Relaxed structures from a DFT study of perovskite BaTiO3; (001) film clamped to the lattice of SrMoO3

They can include metastable forms, forms that only their symmetry keeps from distorting, and reference structures, such as a clean host or a free molecule. Many lattices were held, and may come from another functional. Learned potentials proposed many of the starting structures, and made any amorphous part.

A crystal, started in the perovskite structure (SrMoO3), loosely relaxed in PBEsol with the lattice free:
{"group": "C2/c", "cell": {"a": 9.677, "b": 5.586, "c": 5.59, "beta": 125.27}, "sites": [["Mo", "4d", 0.25, 0.25, 0.5], ["O", "4e", 0, 0.2376, 0.25], ["O", "8f", 0.2438, 0.4976, 0.2413], ["Sr", "4e", 0, 0.2501, 0.75]]}

A crystal, started in the perovskite structure (BaTiO3), loosely relaxed in PBEsol while clamped as a (001) film:
{"group": "Pc", "cell": {"a": 3.951, "b": 4.028, "c": 7.902, "beta": 90.0}, "sites": [["Ba", "2a", 0.0023, 0.0016, 0.0023], ["O", "2a", 0.0139, 0.4914, 0.7478], ["O", "2a", 0.5091, 0.0153, 0.2487], ["O", "2a", 0.5113, 0.5, 0.9964], ["Ti", "2a", 0.4948, 0.4792, 0.2562]]}

A crystal, started in the perovskite structure (BaTiO3), relaxed in PBEsol while clamped as a (001) film:
{"group": "Cm", "cell": {"a": 5.588, "b": 5.588, "c": 4.049, "beta": 90.18}, "sites": [["Ba", "2a", 0.0005, 0, 0.9892], ["O", "2a", 0.4947, 0, 0.0184], ["O", "4b", 0.2415, 0.2511, 0.508], ["Ti", "2a", 0.0073, 0.5, 0.4739]]}

A crystal, started in the perovskite structure (SrMoO3), loosely relaxed in r2SCAN+rVV10 with the lattice free:
{"group": "C2/c", "cell": {"a": 9.698, "b": 5.602, "c": 5.603, "beta": 125.25}, "sites": [["Mo", "4d", 0.25, 0.25, 0.5], ["O", "4e", 0, 0.2339, 0.25], ["O", "8f", 0.2419, 0.4962, 0.2381], ["Sr", "4e", 0, 0.2501, 0.75]]}

A crystal, started in the perovskite structure (BaTiO3), relaxed in r2SCAN+rVV10 while clamped as a (001) film:
{"group": "Cm", "cell": {"a": 5.602, "b": 5.602, "c": 4.074, "beta": 90.19}, "sites": [["Ba", "2a", 0.0002, 0, 0.9892], ["O", "2a", 0.495, 0, 0.0208], ["O", "4b", 0.2414, 0.2515, 0.5076], ["Ti", "2a", 0.0074, 0.5, 0.4723]]}

A crystal, started in the perovskite structure (SrMoO3), loosely relaxed in LDA with the lattice free:
{"group": "C2/c", "cell": {"a": 9.588, "b": 5.546, "c": 5.542, "beta": 125.2}, "sites": [["Mo", "4d", 0.25, 0.25, 0.5], ["O", "4e", 0, 0.2276, 0.25], ["O", "8f", 0.2387, 0.4931, 0.2318], ["Sr", "4e", 0, 0.2502, 0.75]]}

A crystal, started in the perovskite structure (BaTiO3), relaxed in LDA while clamped as a (001) film:
{"group": "Cm", "cell": {"a": 5.542, "b": 5.542, "c": 3.988, "beta": 90.07}, "sites": [["Ba", "2a", 0.4989, 0.5, 0.9917], ["O", "2a", 0.4956, 0, 0.0136], ["O", "4b", 0.2442, 0.2505, 0.5066], ["Ti", "2a", 0.0025, 0.5, 0.4789]]}
